Relaxed crystal structures

Mg3BiSb (R3m), relaxed in HSE06+D3:
{"group": "R3m", "cell": {"a": 4.58, "c": 44.591}, "sites": [["Bi", "3a", 0, 0, 0], ["Bi", "3a", 0, 0, 0.4243], ["Sb", "3a", 0, 0, 0.8451], ["Sb", "3a", 0, 0, 0.2625], ["Mg", "3a", 0, 0, 0.3559], ["Mg", "3a", 0, 0, 0.0644], ["Mg", "3a", 0, 0, 0.7859], ["Mg", "3a", 0, 0, 0.194], ["Mg", "3a", 0, 0, 0.9064], ["Mg", "3a", 0, 0, 0.6276]]}

Li6YBi2Sb (R3m), relaxed in HSE06+D3:
{"group": "R3m", "cell": {"a": 4.478, "c": 32.202}, "sites": [["Bi", "3a", 0, 0, 0], ["Bi", "3a", 0, 0, 0.7796], ["Sb", "3a", 0, 0, 0.5577], ["Y", "3a", 0, 0, 0.2781], ["Li", "3a", 0, 0, 0.6917], ["Li", "3a", 0, 0, 0.3875], ["Li", "3a", 0, 0, 0.086], ["Li", "3a", 0, 0, 0.4735], ["Li", "3a", 0, 0, 0.1719], ["Li", "3a", 0, 0, 0.8678]]}

BiGa2Te2 (R3m), relaxed in HSE06+D3:
{"group": "R3m", "cell": {"a": 4.095, "c": 62.009}, "sites": [["Te", "3a", 0, 0, 0], ["Te", "3a", 0, 0, 0.0786], ["Te", "3a", 0, 0, 0.7968], ["Te", "3a", 0, 0, 0.8755], ["Ga", "3a", 0, 0, 0.3532], ["Ga", "3a", 0, 0, 0.3923], ["Ga", "3a", 0, 0, 0.1499], ["Ga", "3a", 0, 0, 0.1891], ["Bi", "3a", 0, 0, 0.5891], ["Bi", "3a", 0, 0, 0.2841]]}

Li6SrBi2Te (R3m), relaxed in HSE06+D3:
{"group": "R3m", "cell": {"a": 4.572, "c": 33.724}, "sites": [["Bi", "3a", 0, 0, 0], ["Bi", "3a", 0, 0, 0.7759], ["Te", "3a", 0, 0, 0.5472], ["Sr", "3a", 0, 0, 0.2764], ["Li", "3a", 0, 0, 0.69], ["Li", "3a", 0, 0, 0.3779], ["Li", "3a", 0, 0, 0.0801], ["Li", "3a", 0, 0, 0.4652], ["Li", "3a", 0, 0, 0.1586], ["Li", "3a", 0, 0, 0.8587]]}

Li6BaBi2Te (R3m), relaxed in HSE06+D3:
{"group": "R3m", "cell": {"a": 4.606, "c": 34.896}, "sites": [["Bi", "3a", 0, 0, 0], ["Bi", "3a", 0, 0, 0.7721], ["Te", "3a", 0, 0, 0.54], ["Ba", "3a", 0, 0, 0.273], ["Li", "3a", 0, 0, 0.6894], ["Li", "3a", 0, 0, 0.376], ["Li", "3a", 0, 0, 0.0776], ["Li", "3a", 0, 0, 0.4606], ["Li", "3a", 0, 0, 0.1539], ["Li", "3a", 0, 0, 0.852]]}

Li5SrMgBi2Sb (R3m), relaxed in HSE06+D3:
{"group": "R3m", "cell": {"a": 4.619, "c": 34.309}, "sites": [["Bi", "3a", 0, 0, 0], ["Bi", "3a", 0, 0, 0.7771], ["Sb", "3a", 0, 0, 0.5487], ["Sr", "3a", 0, 0, 0.2717], ["Mg", "3a", 0, 0, 0.693], ["Li", "3a", 0, 0, 0.3932], ["Li", "3a", 0, 0, 0.0849], ["Li", "3a", 0, 0, 0.4715], ["Li", "3a", 0, 0, 0.1741], ["Li", "3a", 0, 0, 0.8633]]}

Li5SrMgBi2Sb (R3m), relaxed in r2SCAN+rVV10:
{"group": "R3m", "cell": {"a": 4.745, "c": 35.432}, "sites": [["Bi", "3a", 0, 0, 0], ["Bi", "3a", 0, 0, 0.7757], ["Sb", "3a", 0, 0, 0.549], ["Sr", "3a", 0, 0, 0.2723], ["Mg", "3a", 0, 0, 0.6924], ["Li", "3a", 0, 0, 0.3937], ["Li", "3a", 0, 0, 0.0847], ["Li", "3a", 0, 0, 0.472], ["Li", "3a", 0, 0, 0.1761], ["Li", "3a", 0, 0, 0.8645]]}

Li5Mg2Bi2Sb (R3m), relaxed in HSE06+D3:
{"group": "R3m", "cell": {"a": 4.545, "c": 31.903}, "sites": [["Bi", "3a", 0, 0, 0], ["Bi", "3a", 0, 0, 0.7879], ["Sb", "3a", 0, 0, 0.5666], ["Mg", "3a", 0, 0, 0.2778], ["Mg", "3a", 0, 0, 0.6966], ["Li", "3a", 0, 0, 0.3978], ["Li", "3a", 0, 0, 0.0914], ["Li", "3a", 0, 0, 0.4829], ["Li", "3a", 0, 0, 0.1842], ["Li", "3a", 0, 0, 0.8815]]}

KLi4Mg2Bi2Sb (R3m), relaxed in HSE06+D3:
{"group": "R3m", "cell": {"a": 4.675, "c": 35.867}, "sites": [["Bi", "3a", 0, 0, 0], ["Bi", "3a", 0, 0, 0.7718], ["Sb", "3a", 0, 0, 0.5402], ["K", "3a", 0, 0, 0.2701], ["Mg", "3a", 0, 0, 0.689], ["Mg", "3a", 0, 0, 0.8552], ["Li", "3a", 0, 0, 0.383], ["Li", "3a", 0, 0, 0.0788], ["Li", "3a", 0, 0, 0.4635], ["Li", "3a", 0, 0, 0.1589]]}

Li5SrMgBi3 (R3m), relaxed in HSE06+D3:
{"group": "R3m", "cell": {"a": 4.647, "c": 34.465}, "sites": [["Bi", "3a", 0, 0, 0], ["Bi", "3a", 0, 0, 0.7764], ["Bi", "3a", 0, 0, 0.5489], ["Sr", "3a", 0, 0, 0.2722], ["Mg", "3a", 0, 0, 0.6926], ["Li", "3a", 0, 0, 0.3925], ["Li", "3a", 0, 0, 0.0844], ["Li", "3a", 0, 0, 0.4705], ["Li", "3a", 0, 0, 0.1732], ["Li", "3a", 0, 0, 0.8618]]}
